Relaxed crystal structures

Al3BN4 (Pc), relaxed in r2SCAN:
{"group": "Pa", "cell": {"a": 10.749, "b": 3.101, "c": 5.184, "beta": 117.13}, "sites": [["Al", "2a", 0, 0.2146, 0], ["Al", "2a", 0.2402, 0.2434, 0.5778], ["Al", "2a", 0.4848, 0.31, 0.4731], ["B", "2a", 0.727, 0.3565, 0.0287], ["N", "2a", 0.0507, 0.1905, 0.3854], ["N", "2a", 0.2935, 0.3995, 0.2939], ["N", "2a", 0.5648, 0.2908, 0.8867], ["N", "2a", 0.7976, 0.2616, 0.8314]]}

Al36IrB11N48 (P1), relaxed in r2SCAN:
{"group": "P1", "cell": {"a": 10.792, "b": 9.323, "c": 10.389, "alpha": 88.95, "beta": 117.56, "gamma": 89.61}, "sites": [["Ir", "1a", 0.7737, 0.4255, 0.5684], ["Al", "1a", 0.0002, 0.0758, -0.0004], ["Al", "1a", 0.0005, 0.41, -0.0008], ["Al", "1a", 0.0007, 0.7453, 0.0005], ["Al", "1a", 0.0006, 0.0695, 0.4973], ["Al", "1a", 0.0098, 0.402, 0.4948], ["Al", "1a", -0.0007, 0.7388, 0.4985], ["Al", "1a", 0.4999, 0.2621, 0.0012], ["Al", "1a", 0.502, 0.5942, 0.0026], ["Al", "1a", 0.5028, 0.9281, 0.0037], ["Al", "1a", 0.5006, 0.2515, 0.5], ["Al", "1a", 0.4965, 0.5911, 0.5015], ["Al", "1a", 0.4975, 0.9213, 0.4995], ["Al", "1a", 0.2409, 0.0796, 0.2883], ["Al", "1a", 0.2419, 0.4135, 0.2912], ["Al", "1a", 0.2401, 0.7476, 0.289], ["Al", "1a", 0.2434, 0.0865, 0.7901], ["Al", "1a", 0.2321, 0.4233, 0.7894], ["Al", "1a", 0.2429, 0.7566, 0.7915], ["Al", "1a", 0.7409, 0.2347, 0.287], ["Al", "1a", 0.7431, 0.5772, 0.2903], ["Al", "1a", 0.7419, 0.9074, 0.2934], ["Al", "1a", 0.74, 0.258, 0.7858], ["Al", "1a", 0.7366, 0.6031, 0.7961], ["Al", "1a", 0.7398, 0.9299, 0.7871], ["Al", "1a", 0.4866, 0.0977, 0.2404], ["Al", "1a", 0.4883, 0.432, 0.2421], ["Al", "1a", 0.488, 0.7653, 0.242], ["Al", "1a", 0.4874, 0.1018, 0.7388], ["Al", "1a", 0.4806, 0.4337, 0.736], ["Al", "1a", 0.485, 0.7703, 0.7389], ["Al", "1a", 0.9846, 0.2325, 0.235], ["Al", "1a", 0.9836, 0.5674, 0.2334], ["Al", "1a", 0.984, 0.9001, 0.2359], ["Al", "1a", 0.9849, 0.2343, 0.7372], ["Al", "1a", 0.9867, 0.5917, 0.7432], ["Al", "1a", 0.9847, 0.9125, 0.7342], ["B", "1a", 0.7269, 0.1203, 0.0127], ["B", "1a", 0.7255, 0.454, 0.0121], ["B", "1a", 0.7272, 0.7896, 0.0165], ["B", "1a", 0.737, 0.0693, 0.5302], ["B", "1a", 0.7341, 0.7581, 0.5334], ["B", "1a", 0.2265, 0.216, 0.014], ["B", "1a", 0.2291, 0.551, 0.0182], ["B", "1a", 0.2289, 0.8838, 0.0154], ["B", "1a", 0.2296, 0.2076, 0.5132], ["B", "1a", 0.2243, 0.548, 0.5127], ["B", "1a", 0.2264, 0.8779, 0.5132], ["N", "1a", 0.0508, 0.0662, 0.1916], ["N", "1a", 0.0508, 0.4003, 0.1923], ["N", "1a", 0.0504, 0.7345, 0.1918], ["N", "1a", 0.0543, 0.0754, 0.6916], ["N", "1a", 0.029, 0.4142, 0.6838], ["N", "1a", 0.0536, 0.7484, 0.6928], ["N", "1a", 0.5509, 0.2645, 0.1944], ["N", "1a", 0.5527, 0.5981, 0.1956], ["N", "1a", 0.5519, 0.9313, 0.1954], ["N", "1a", 0.5502, 0.2688, 0.6931], ["N", "1a", 0.5467, 0.6015, 0.6952], ["N", "1a", 0.5503, 0.9351, 0.6933], ["N", "1a", 0.2936, 0.1309, 0.1453], ["N", "1a", 0.2956, 0.4655, 0.1494], ["N", "1a", 0.2945, 0.7984, 0.1474], ["N", "1a", 0.2976, 0.1302, 0.6492], ["N", "1a", 0.2863, 0.4633, 0.6468], ["N", "1a", 0.2948, 0.7981, 0.6484], ["N", "1a", 0.7939, 0.2004, 0.1427], ["N", "1a", 0.792, 0.5386, 0.14], ["N", "1a", 0.7935, 0.8679, 0.1481], ["N", "1a", 0.7921, 0.2006, 0.6379], ["N", "1a", 0.7936, 0.632, 0.6511], ["N", "1a", 0.7858, 0.9167, 0.6273], ["N", "1a", 0.5628, 0.0853, 0.4446], ["N", "1a", 0.5533, 0.4249, 0.4458], ["N", "1a", 0.5635, 0.7567, 0.4476], ["N", "1a", 0.5656, 0.0971, 0.945], ["N", "1a", 0.5649, 0.4297, 0.9438], ["N", "1a", 0.5659, 0.764, 0.9459], ["N", "1a", 0.0702, 0.2326, 0.4431], ["N", "1a", 0.0646, 0.5732, 0.441], ["N", "1a", 0.0657, 0.9027, 0.4425], ["N", "1a", 0.064, 0.2416, 0.9424], ["N", "1a", 0.0669, 0.5766, 0.9465], ["N", "1a", 0.0648, 0.9091, 0.9417], ["N", "1a", 0.8009, 0.071, 0.4143], ["N", "1a", 0.8143, 0.3991, 0.3943], ["N", "1a", 0.7998, 0.7417, 0.418], ["N", "1a", 0.7971, 0.0924, 0.913], ["N", "1a", 0.7977, 0.4275, 0.9101], ["N", "1a", 0.7973, 0.765, 0.9161], ["N", "1a", 0.2983, 0.2406, 0.415], ["N", "1a", 0.2951, 0.5771, 0.4164], ["N", "1a", 0.296, 0.9087, 0.415], ["N", "1a", 0.2934, 0.252, 0.9127], ["N", "1a", 0.2962, 0.583, 0.916], ["N", "1a", 0.2997, 0.9172, 0.9176]]}

AuAl36B11N48 (P1), relaxed in r2SCAN:
{"group": "P1", "cell": {"a": 10.837, "b": 9.312, "c": 10.398, "alpha": 89.21, "beta": 117.48, "gamma": 89.51}, "sites": [["Au", "1a", 0.7521, 0.4177, 0.5663], ["Al", "1a", 0.0003, 0.0758, -0.0008], ["Al", "1a", 0.0026, 0.4103, 0.0005], ["Al", "1a", -0.0011, 0.7448, -0.0016], ["Al", "1a", 0.0002, 0.07, 0.4981], ["Al", "1a", 0.0106, 0.4037, 0.4967], ["Al", "1a", -0.0007, 0.7396, 0.4978], ["Al", "1a", 0.5015, 0.2615, 0.0016], ["Al", "1a", 0.5005, 0.5952, 0.0012], ["Al", "1a", 0.502, 0.9283, 0.0039], ["Al", "1a", 0.4919, 0.2484, 0.4982], ["Al", "1a", 0.4909, 0.5932, 0.4984], ["Al", "1a", 0.4975, 0.921, 0.4993], ["Al", "1a", 0.2395, 0.0789, 0.2876], ["Al", "1a", 0.2443, 0.4132, 0.2913], ["Al", "1a", 0.2378, 0.7489, 0.2871], ["Al", "1a", 0.2433, 0.086, 0.7912], ["Al", "1a", 0.2372, 0.4216, 0.7893], ["Al", "1a", 0.2421, 0.7563, 0.7898], ["Al", "1a", 0.7418, 0.2382, 0.2869], ["Al", "1a", 0.7409, 0.5826, 0.2874], ["Al", "1a", 0.7413, 0.9102, 0.2937], ["Al", "1a", 0.7391, 0.2555, 0.7899], ["Al", "1a", 0.7372, 0.6028, 0.793], ["Al", "1a", 0.7393, 0.9294, 0.7868], ["Al", "1a", 0.4879, 0.0996, 0.2422], ["Al", "1a", 0.4805, 0.432, 0.2334], ["Al", "1a", 0.4872, 0.7665, 0.242], ["Al", "1a", 0.4864, 0.1011, 0.7393], ["Al", "1a", 0.4825, 0.4343, 0.7357], ["Al", "1a", 0.4852, 0.7702, 0.7386], ["Al", "1a", 0.9854, 0.2327, 0.2361], ["Al", "1a", 0.9856, 0.567, 0.2354], ["Al", "1a", 0.9832, 0.9002, 0.2353], ["Al", "1a", 0.9891, 0.2363, 0.7389], ["Al", "1a", 0.9872, 0.5873, 0.7387], ["Al", "1a", 0.985, 0.9116, 0.7346], ["B", "1a", 0.7278, 0.1185, 0.0143], ["B", "1a", 0.7262, 0.4544, 0.0108], ["B", "1a", 0.7267, 0.7902, 0.0159], ["B", "1a", 0.7379, 0.0696, 0.5332], ["B", "1a", 0.7366, 0.7578, 0.5338], ["B", "1a", 0.2288, 0.2174, 0.0163], ["B", "1a", 0.2255, 0.5515, 0.0128], ["B", "1a", 0.2286, 0.883, 0.0151], ["B", "1a", 0.2273, 0.2065, 0.5138], ["B", "1a", 0.225, 0.5496, 0.5128], ["B", "1a", 0.2266, 0.8785, 0.5132], ["N", "1a", 0.0504, 0.0658, 0.1909], ["N", "1a", 0.0523, 0.4, 0.1933], ["N", "1a", 0.049, 0.7345, 0.1901], ["N", "1a", 0.0548, 0.0744, 0.6925], ["N", "1a", 0.0417, 0.4117, 0.6885], ["N", "1a", 0.0535, 0.7476, 0.6918], ["N", "1a", 0.5523, 0.2655, 0.1945], ["N", "1a", 0.5508, 0.5984, 0.1943], ["N", "1a", 0.5519, 0.9323, 0.1958], ["N", "1a", 0.55, 0.2675, 0.6931], ["N", "1a", 0.5477, 0.6016, 0.6935], ["N", "1a", 0.5504, 0.935, 0.6932], ["N", "1a", 0.2957, 0.1335, 0.1485], ["N", "1a", 0.2896, 0.4645, 0.1419], ["N", "1a", 0.2945, 0.7994, 0.1477], ["N", "1a", 0.2971, 0.1306, 0.6505], ["N", "1a", 0.2906, 0.4653, 0.6467], ["N", "1a", 0.2954, 0.7994, 0.6483], ["N", "1a", 0.7948, 0.2, 0.1436], ["N", "1a", 0.7931, 0.5403, 0.1395], ["N", "1a", 0.793, 0.8682, 0.1483], ["N", "1a", 0.7965, 0.1976, 0.6478], ["N", "1a", 0.7959, 0.6339, 0.6509], ["N", "1a", 0.7865, 0.9166, 0.6275], ["N", "1a", 0.5642, 0.0863, 0.447], ["N", "1a", 0.521, 0.4219, 0.4277], ["N", "1a", 0.5639, 0.7561, 0.4476], ["N", "1a", 0.5666, 0.0963, 0.9457], ["N", "1a", 0.5664, 0.4304, 0.9439], ["N", "1a", 0.5659, 0.7643, 0.9457], ["N", "1a", 0.0692, 0.2326, 0.4441], ["N", "1a", 0.0665, 0.5739, 0.4426], ["N", "1a", 0.066, 0.9032, 0.4422], ["N", "1a", 0.0662, 0.2412, 0.9439], ["N", "1a", 0.0645, 0.5769, 0.9425], ["N", "1a", 0.065, 0.9084, 0.9418], ["N", "1a", 0.8007, 0.0745, 0.416], ["N", "1a", 0.8176, 0.4079, 0.3834], ["N", "1a", 0.7997, 0.7442, 0.4169], ["N", "1a", 0.7975, 0.0906, 0.9151], ["N", "1a", 0.7983, 0.4273, 0.9101], ["N", "1a", 0.7963, 0.7647, 0.9156], ["N", "1a", 0.2939, 0.2382, 0.4152], ["N", "1a", 0.2919, 0.5804, 0.414], ["N", "1a", 0.296, 0.9091, 0.4149], ["N", "1a", 0.2968, 0.2509, 0.9153], ["N", "1a", 0.2963, 0.5838, 0.9145], ["N", "1a", 0.2996, 0.9165, 0.918]]}

Al35SbB12N48 (P1), relaxed in r2SCAN:
{"group": "P1", "cell": {"a": 10.743, "b": 9.303, "c": 10.448, "alpha": 90.21, "beta": 116.79, "gamma": 90.01}, "sites": [["Sb", "1a", 0.4497, 0.4209, 0.7387], ["Al", "1a", 0.0002, 0.0702, 0.0006], ["Al", "1a", 0.0022, 0.404, -0.0005], ["Al", "1a", -0.002, 0.7384, -0.0046], ["Al", "1a", 0.0038, 0.0746, 0.4995], ["Al", "1a", 0.0077, 0.4085, 0.5016], ["Al", "1a", -0.0018, 0.7422, 0.4986], ["Al", "1a", 0.5041, 0.2579, 0.0082], ["Al", "1a", 0.5048, 0.5942, 0.0059], ["Al", "1a", 0.4999, 0.928, 0.0013], ["Al", "1a", 0.4998, 0.2615, 0.4955], ["Al", "1a", 0.4947, 0.5952, 0.4956], ["Al", "1a", 0.4992, 0.9289, 0.5006], ["Al", "1a", 0.239, 0.0824, 0.2916], ["Al", "1a", 0.2421, 0.4111, 0.2805], ["Al", "1a", 0.2383, 0.7544, 0.2806], ["Al", "1a", 0.2419, 0.0841, 0.7878], ["Al", "1a", 0.2451, 0.4036, 0.8058], ["Al", "1a", 0.239, 0.7494, 0.7884], ["Al", "1a", 0.7446, 0.2524, 0.2934], ["Al", "1a", 0.745, 0.5864, 0.2926], ["Al", "1a", 0.7408, 0.9202, 0.289], ["Al", "1a", 0.7445, 0.2509, 0.7919], ["Al", "1a", 0.7358, 0.5789, 0.7902], ["Al", "1a", 0.7397, 0.918, 0.7884], ["Al", "1a", 0.485, 0.1017, 0.2396], ["Al", "1a", 0.4879, 0.4369, 0.2382], ["Al", "1a", 0.4862, 0.7704, 0.238], ["Al", "1a", 0.4811, 0.0999, 0.7361], ["Al", "1a", 0.483, 0.7708, 0.7385], ["Al", "1a", 0.9838, 0.2314, 0.2354], ["Al", "1a", 0.9853, 0.5679, 0.2303], ["Al", "1a", 0.984, 0.898, 0.2355], ["Al", "1a", 0.9864, 0.2291, 0.7366], ["Al", "1a", 0.9847, 0.5628, 0.7366], ["Al", "1a", 0.9846, 0.8978, 0.7351], ["B", "1a", 0.7269, 0.1183, 0.0145], ["B", "1a", 0.7366, 0.4505, 0.0255], ["B", "1a", 0.7267, 0.7849, 0.0143], ["B", "1a", 0.7294, 0.1177, 0.5158], ["B", "1a", 0.7278, 0.4544, 0.5154], ["B", "1a", 0.7268, 0.7878, 0.5146], ["B", "1a", 0.2277, 0.2079, 0.0186], ["B", "1a", 0.2284, 0.5494, 0.0133], ["B", "1a", 0.2277, 0.8826, 0.0121], ["B", "1a", 0.2289, 0.2562, 0.5175], ["B", "1a", 0.2062, 0.5417, 0.4712], ["B", "1a", 0.2263, 0.8786, 0.5124], ["N", "1a", 0.0498, 0.0641, 0.1915], ["N", "1a", 0.0522, 0.3981, 0.1904], ["N", "1a", 0.0497, 0.7348, 0.1862], ["N", "1a", 0.0526, 0.0634, 0.6911], ["N", "1a", 0.0559, 0.3973, 0.6948], ["N", "1a", 0.0498, 0.7296, 0.6906], ["N", "1a", 0.5538, 0.2675, 0.1991], ["N", "1a", 0.5546, 0.604, 0.1964], ["N", "1a", 0.5515, 0.9365, 0.193], ["N", "1a", 0.5536, 0.2654, 0.6907], ["N", "1a", 0.5397, 0.5955, 0.6904], ["N", "1a", 0.5498, 0.9343, 0.6924], ["N", "1a", 0.293, 0.1275, 0.149], ["N", "1a", 0.2962, 0.4655, 0.1418], ["N", "1a", 0.295, 0.8011, 0.143], ["N", "1a", 0.2956, 0.1504, 0.6512], ["N", "1a", 0.2488, 0.4191, 0.5609], ["N", "1a", 0.2926, 0.7974, 0.6459], ["N", "1a", 0.7926, 0.1994, 0.1464], ["N", "1a", 0.7997, 0.538, 0.1515], ["N", "1a", 0.7929, 0.8661, 0.1461], ["N", "1a", 0.7954, 0.1983, 0.6488], ["N", "1a", 0.7926, 0.532, 0.6502], ["N", "1a", 0.7933, 0.8675, 0.647], ["N", "1a", 0.5674, 0.0953, 0.4455], ["N", "1a", 0.5655, 0.4321, 0.4442], ["N", "1a", 0.5645, 0.7635, 0.445], ["N", "1a", 0.5649, 0.0957, 0.9431], ["N", "1a", 0.5845, 0.4257, 0.9679], ["N", "1a", 0.5646, 0.7622, 0.9436], ["N", "1a", 0.0569, 0.2384, 0.4358], ["N", "1a", 0.0551, 0.5796, 0.4303], ["N", "1a", 0.0661, 0.9038, 0.4424], ["N", "1a", 0.0651, 0.2339, 0.9435], ["N", "1a", 0.0663, 0.5694, 0.9423], ["N", "1a", 0.0647, 0.9028, 0.9407], ["N", "1a", 0.7997, 0.0868, 0.4174], ["N", "1a", 0.8004, 0.4234, 0.42], ["N", "1a", 0.7972, 0.7568, 0.4166], ["N", "1a", 0.7974, 0.0856, 0.9158], ["N", "1a", 0.8007, 0.4191, 0.9188], ["N", "1a", 0.7939, 0.7514, 0.9123], ["N", "1a", 0.3015, 0.2471, 0.4075], ["N", "1a", 0.2933, 0.587, 0.3981], ["N", "1a", 0.2975, 0.913, 0.4157], ["N", "1a", 0.2998, 0.2395, 0.9259], ["N", "1a", 0.3, 0.5812, 0.9153], ["N", "1a", 0.298, 0.9136, 0.9138]]}

Al23SnB8N32 (P1), relaxed in r2SCAN:
{"group": "P1", "cell": {"a": 10.833, "b": 12.485, "c": 10.402, "alpha": 90.24, "beta": 117.1, "gamma": 89.34}, "sites": [["Sn", "1a", 0.4793, 0.4586, 0.4716], ["Sn", "1a", 0.5014, 0.9478, -0.0017], ["Al", "1a", -0.0009, 0.0535, -0.0002], ["Al", "1a", -0.0038, 0.3032, -0.0034], ["Al", "1a", 0.0013, 0.5531, 0.0005], ["Al", "1a", 0.0011, 0.8022, 0.0005], ["Al", "1a", -0.0019, 0.0523, 0.4994], ["Al", "1a", 0.9943, 0.3001, 0.5014], ["Al", "1a", 0.004, 0.553, 0.5018], ["Al", "1a", -0.0003, 0.8011, 0.4991], ["Al", "1a", 0.4976, 0.2028, -0.0008], ["Al", "1a", 0.502, 0.4479, 0.004], ["Al", "1a", 0.498, 0.6927, -0.0019], ["Al", "1a", 0.4963, 0.1969, 0.4996], ["Al", "1a", 0.5029, 0.7018, 0.4994], ["Al", "1a", 0.4988, 0.9494, 0.5013], ["Al", "1a", 0.2379, 0.0564, 0.2879], ["Al", "1a", 0.232, 0.3014, 0.2843], ["Al", "1a", 0.2478, 0.5533, 0.2887], ["Al", "1a", 0.2394, 0.8081, 0.2892], ["Al", "1a", 0.2343, 0.0631, 0.785], ["Al", "1a", 0.2369, 0.3107, 0.7931], ["Al", "1a", 0.244, 0.5577, 0.7887], ["Al", "1a", 0.2387, 0.8076, 0.7844], ["Al", "1a", 0.7384, 0.1891, 0.2888], ["Al", "1a", 0.7453, 0.4407, 0.2927], ["Al", "1a", 0.7394, 0.6889, 0.2868], ["Al", "1a", 0.7441, 0.9382, 0.2951], ["Al", "1a", 0.7371, 0.1915, 0.7869], ["Al", "1a", 0.7388, 0.4394, 0.7855], ["Al", "1a", 0.7457, 0.6884, 0.7883], ["Al", "1a", 0.7408, 0.9399, 0.7897], ["Al", "1a", 0.4842, 0.0828, 0.242], ["Al", "1a", 0.485, 0.3303, 0.2371], ["Al", "1a", 0.4862, 0.5804, 0.2422], ["Al", "1a", 0.4852, 0.8267, 0.2415], ["Al", "1a", 0.4823, 0.0811, 0.7321], ["Al", "1a", 0.4799, 0.3305, 0.7355], ["Al", "1a", 0.4878, 0.5804, 0.7379], ["Al", "1a", 0.4858, 0.8263, 0.7317], ["Al", "1a", 0.9838, 0.17, 0.2369], ["Al", "1a", 0.9899, 0.4203, 0.2403], ["Al", "1a", 0.9881, 0.67, 0.2375], ["Al", "1a", 0.9833, 0.9207, 0.236], ["Al", "1a", 0.9823, 0.1721, 0.7372], ["Al", "1a", 0.9836, 0.4235, 0.7355], ["Al", "1a", 0.9951, 0.6717, 0.7424], ["Al", "1a", 0.9849, 0.9219, 0.7363], ["B", "1a", 0.7315, 0.0939, 0.0145], ["B", "1a", 0.7277, 0.3426, 0.0145], ["B", "1a", 0.7293, 0.5898, 0.014], ["B", "1a", 0.7336, 0.8335, 0.016], ["B", "1a", 0.7267, 0.0896, 0.5166], ["B", "1a", 0.728, 0.3367, 0.515], ["B", "1a", 0.7419, 0.6053, 0.5147], ["B", "1a", 0.7277, 0.8418, 0.5163], ["B", "1a", 0.2259, 0.1597, 0.0155], ["B", "1a", 0.2268, 0.4094, 0.0168], ["B", "1a", 0.228, 0.6612, 0.0133], ["B", "1a", 0.2228, 0.9095, 0.0159], ["B", "1a", 0.2244, 0.1572, 0.5134], ["B", "1a", 0.2111, 0.3972, 0.5136], ["B", "1a", 0.2304, 0.6593, 0.514], ["B", "1a", 0.2271, 0.9097, 0.5148], ["N", "1a", 0.0492, 0.0446, 0.192], ["N", "1a", 0.0444, 0.292, 0.187], ["N", "1a", 0.0547, 0.5456, 0.1937], ["N", "1a", 0.0507, 0.7965, 0.1927], ["N", "1a", 0.0478, 0.0473, 0.6915], ["N", "1a", 0.0488, 0.2957, 0.6949], ["N", "1a", 0.0566, 0.5457, 0.6951], ["N", "1a", 0.0519, 0.7977, 0.6919], ["N", "1a", 0.5493, 0.203, 0.1913], ["N", "1a", 0.5549, 0.4542, 0.1974], ["N", "1a", 0.5504, 0.7062, 0.1881], ["N", "1a", 0.5539, 0.9545, 0.2071], ["N", "1a", 0.5477, 0.205, 0.6916], ["N", "1a", 0.5488, 0.4535, 0.6924], ["N", "1a", 0.5559, 0.7024, 0.6923], ["N", "1a", 0.5511, 0.9538, 0.6954], ["N", "1a", 0.2934, 0.1001, 0.149], ["N", "1a", 0.2926, 0.3482, 0.1491], ["N", "1a", 0.2956, 0.6047, 0.1455], ["N", "1a", 0.2945, 0.8525, 0.1493], ["N", "1a", 0.2921, 0.0982, 0.6473], ["N", "1a", 0.2894, 0.3478, 0.6541], ["N", "1a", 0.2984, 0.6027, 0.6498], ["N", "1a", 0.2965, 0.8515, 0.6494], ["N", "1a", 0.7944, 0.1485, 0.1494], ["N", "1a", 0.7961, 0.4014, 0.1474], ["N", "1a", 0.7954, 0.6536, 0.1437], ["N", "1a", 0.7903, 0.8989, 0.1459], ["N", "1a", 0.793, 0.1498, 0.6485], ["N", "1a", 0.7939, 0.3979, 0.6467], ["N", "1a", 0.8102, 0.6524, 0.6575], ["N", "1a", 0.7947, 0.9027, 0.648], ["N", "1a", 0.5651, 0.0744, 0.4467], ["N", "1a", 0.5697, 0.3147, 0.443], ["N", "1a", 0.5939, 0.604, 0.4411], ["N", "1a", 0.5666, 0.8292, 0.4463], ["N", "1a", 0.5682, 0.0838, 0.9391], ["N", "1a", 0.5657, 0.3258, 0.9442], ["N", "1a", 0.5672, 0.5721, 0.9443], ["N", "1a", 0.5704, 0.8139, 0.9385], ["N", "1a", 0.0634, 0.1746, 0.4436], ["N", "1a", 0.0534, 0.4224, 0.4459], ["N", "1a", 0.0691, 0.6756, 0.4445], ["N", "1a", 0.0642, 0.9251, 0.4436], ["N", "1a", 0.0647, 0.1753, 0.9438], ["N", "1a", 0.0647, 0.4258, 0.9435], ["N", "1a", 0.068, 0.6772, 0.9455], ["N", "1a", 0.0635, 0.9261, 0.9437], ["N", "1a", 0.7967, 0.0657, 0.4164], ["N", "1a", 0.7961, 0.3132, 0.4149], ["N", "1a", 0.8093, 0.5688, 0.4156], ["N", "1a", 0.798, 0.8154, 0.4171], ["N", "1a", 0.7981, 0.0672, 0.9155], ["N", "1a", 0.795, 0.3165, 0.9133], ["N", "1a", 0.7982, 0.565, 0.9148], ["N", "1a", 0.8009, 0.8152, 0.916], ["N", "1a", 0.295, 0.1777, 0.4154], ["N", "1a", 0.2642, 0.4129, 0.4109], ["N", "1a", 0.3, 0.6847, 0.4166], ["N", "1a", 0.2972, 0.9324, 0.4167], ["N", "1a", 0.2969, 0.1828, 0.917], ["N", "1a", 0.2997, 0.4333, 0.921], ["N", "1a", 0.2975, 0.6843, 0.9129], ["N", "1a", 0.2858, 0.934, 0.9099]]}
